Relaxed structures: In0.75Al0.25As/In0.5625Al0.4375As0.6875P0.3125 on In0.875Al0.125As(001)

Each layer is strained to the substrate's lattice, and an alloy is one quasirandom cell.

Bulk In0.5625Al0.4375As0.6875P0.3125, strained in its (001) plane (7 Al, 11 As, 9 In and 5 P atoms), relaxed in r2SCAN+rVV10:
32
Lattice="8.5334 0 0 0 8.5334 0 0 0 11.2094" pbc="T T T"
In 4.329 0.019 0.731
In 8.463 0.068 0.674
In 8.471 4.204 0.658
Al 4.318 4.25 0.714
As 2.221 4.256 2.009
As 2.111 0.002 2.131
As 6.302 4.266 2.217
As 6.417 8.529 2.336
In 2.169 2.169 3.58
Al 6.372 2.156 3.575
In 2.118 6.355 3.609
Al 6.42 6.369 3.612
As 8.433 2.24 4.921
As 4.375 2.125 5.031
P 8.414 6.292 4.952
As 4.386 6.407 5.057
Al 4.363 4.246 6.327
Al 8.433 4.293 6.282
In 8.481 8.51 6.315
Al 4.316 0.023 6.374
As 2.122 4.267 7.468
P 2.233 0.005 7.582
P 6.411 4.165 7.621
P 6.297 0.104 7.726
In 2.122 2.132 9.031
Al 6.416 2.16 9.007
In 2.176 6.407 9.006
In 6.366 6.372 8.984
P 8.413 2.128 10.346
As 8.522 6.412 10.444
As 4.387 2.237 10.466
As 4.288 6.3 10.565

A superlattice of the two layers (15 Al, 42 As, 33 In and 6 P atoms), relaxed in r2SCAN:
96
Lattice="8.5334 0 0 0 8.5334 0 0 0 34.5701" pbc="T T T"
In 8.493 8.48 0.731
Al 4.294 4.29 0.775
In 8.497 4.322 0.789
In 4.292 8.513 0.752
As 2.244 4.296 2.16
As 6.279 4.288 2.224
As 2.132 8.505 2.225
As 6.389 8.514 2.291
In 2.188 2.148 3.697
In 6.343 2.15 3.747
In 2.2 6.385 3.78
In 6.336 6.384 3.796
As 0.01 2.143 5.152
As 8.529 6.393 5.214
As 4.252 2.132 5.351
As 4.276 6.402 5.429
Al 4.276 0.027 6.7
In 8.511 0.026 6.695
Al 4.278 4.24 6.694
In 8.512 4.243 6.693
As 2.232 4.261 8.047
As 2.24 0.003 8.069
As 6.292 4.161 8.13
As 6.28 0.105 8.152
In 2.188 2.144 9.58
Al 6.343 2.146 9.571
In 2.193 6.387 9.573
In 6.342 6.388 9.567
As 8.432 2.121 10.909
As 0.002 6.413 11.007
As 4.37 2.228 11.07
As 4.268 6.304 11.169
In 4.28 0.025 12.532
In 8.518 0.03 12.515
Al 4.283 4.241 12.512
In 8.522 4.238 12.469
As 2.23 4.233 13.893
As 6.308 4.253 13.909
As 2.138 0.022 14.036
As 6.395 0.007 14.053
In 2.181 2.175 15.539
In 6.362 2.176 15.513
In 2.174 6.35 15.475
In 6.372 6.351 15.481
As 8.531 6.373 16.948
As 8.523 2.155 16.985
As 4.288 2.229 17.124
As 4.283 6.294 17.062
Al 4.304 4.286 18.494
In 8.49 4.275 18.511
In 4.303 8.504 18.515
In 8.494 8.519 18.459
As 2.241 4.294 19.83
As 2.115 8.498 19.942
As 6.287 4.284 20
As 6.417 8.51 20.088
Al 6.372 2.15 21.324
In 2.175 2.165 21.339
In 2.135 6.354 21.446
Al 6.414 6.374 21.398
As 8.432 2.241 22.667
P 8.407 6.293 22.732
As 4.381 2.122 22.785
As 4.403 6.41 22.858
Al 8.429 4.288 24.038
Al 4.319 0.031 24.14
Al 4.369 4.238 24.09
In 8.478 8.52 24.069
As 2.121 4.263 25.215
P 2.234 0.007 25.329
P 6.415 4.16 25.374
P 6.298 0.108 25.478
Al 6.42 2.158 26.745
In 2.181 6.407 26.747
In 6.37 6.374 26.726
In 2.125 2.13 26.772
P 8.412 2.118 28.071
As 4.394 2.244 28.192
As 8.524 6.426 28.181
As 4.293 6.298 28.302
In 8.447 0.079 29.63
In 8.465 4.199 29.564
In 4.336 0.03 29.653
Al 4.324 4.245 29.654
As 2.204 4.238 30.908
As 2.123 0.025 31.043
As 6.326 4.261 31.139
As 6.394 0.01 31.29
In 2.166 2.178 32.51
Al 6.376 2.178 32.527
In 2.105 6.354 32.46
Al 6.427 6.359 32.526
P 8.439 6.374 33.823
As 8.439 2.16 33.868
As 4.354 6.29 33.893
As 4.368 2.244 33.96
